Relaxed structures: Cs2TiPCl

In Cs2TiPCl, one P atom in 7 was replaced by As or Se. All runs used one cell of 35 atoms, in which the atoms and the lattice relaxed.

Cs2TiPCl (P-6m2), spin-polarized, relaxed in r2SCAN (VASP):
{"group": "P-6m2", "cell": {"a": 4.298, "c": 11.644}, "sites": [["Cl", "1c", "1/3", "2/3", 0], ["Cs", "2g", 0, 0, 0.1984], ["P", "1b", 0, 0, 0.5], ["Ti", "1f", "2/3", "1/3", 0.5]]}

As substituting for P in Cs2TiPCl (P-6m2), 1 in 7, spin-polarized, relaxed in PBEsol (GPAW):
{"group": "P-6", "cell": {"a": 11.303, "c": 11.415}, "sites": [["As", "1b", 0, 0, 0.5], ["Cl", "1c", "1/3", "2/3", 0], ["Cl", "3j", 0.048, 0.8081, 0], ["Cl", "3j", 0.4752, 0.0957, 0], ["Cs", "2g", 0, 0, 0.194], ["Cs", "6l", 0.1428, 0.4289, 0.1979], ["Cs", "6l", 0.4293, 0.287, 0.1979], ["P", "3k", 0.1444, 0.4305, 0.5], ["P", "3k", 0.4309, 0.2887, 0.5], ["Ti", "1f", "2/3", "1/3", 0.5], ["Ti", "3k", 0.0955, 0.6186, 0.5], ["Ti", "3k", 0.247, 0.05, 0.5]]}

Se substituting for P in Cs2TiPCl (P-6m2), 1 in 7, spin-polarized, relaxed in r2SCAN (VASP):
{"group": "P-6", "cell": {"a": 11.457, "c": 11.624}, "sites": [["Cl", "1c", "1/3", "2/3", 0], ["Cl", "3j", 0.0486, 0.8116, 0], ["Cl", "3j", 0.4769, 0.0964, 0], ["Cs", "2g", 0, 0, 0.1991], ["Cs", "6l", 0.1418, 0.4289, 0.1978], ["Cs", "6l", 0.4278, 0.286, 0.1972], ["P", "3k", 0.1442, 0.4284, 0.5], ["P", "3k", 0.4344, 0.295, 0.5], ["Se", "1b", 0, 0, 0.5], ["Ti", "1f", "2/3", "1/3", 0.5], ["Ti", "3k", 0.0994, 0.6186, 0.5], ["Ti", "3k", 0.2521, 0.0545, 0.5]]}

Se substituting for P in Cs2TiPCl (P-6m2), 1 in 7, spin-polarized, relaxed in PBEsol (GPAW):
{"group": "P-6", "cell": {"a": 11.307, "c": 11.408}, "sites": [["Cl", "1c", "1/3", "2/3", 0], ["Cl", "3j", 0.0475, 0.8101, 0], ["Cl", "3j", 0.4757, 0.0954, 0], ["Cs", "2g", 0, 0, 0.1966], ["Cs", "6l", 0.1428, 0.429, 0.1976], ["Cs", "6l", 0.4294, 0.2867, 0.1976], ["P", "3k", 0.1439, 0.4303, 0.5], ["P", "3k", 0.4313, 0.2897, 0.5], ["Se", "1b", 0, 0, 0.5], ["Ti", "1f", "2/3", "1/3", 0.5], ["Ti", "3k", 0.0963, 0.6193, 0.5], ["Ti", "3k", 0.2487, 0.051, 0.5]]}
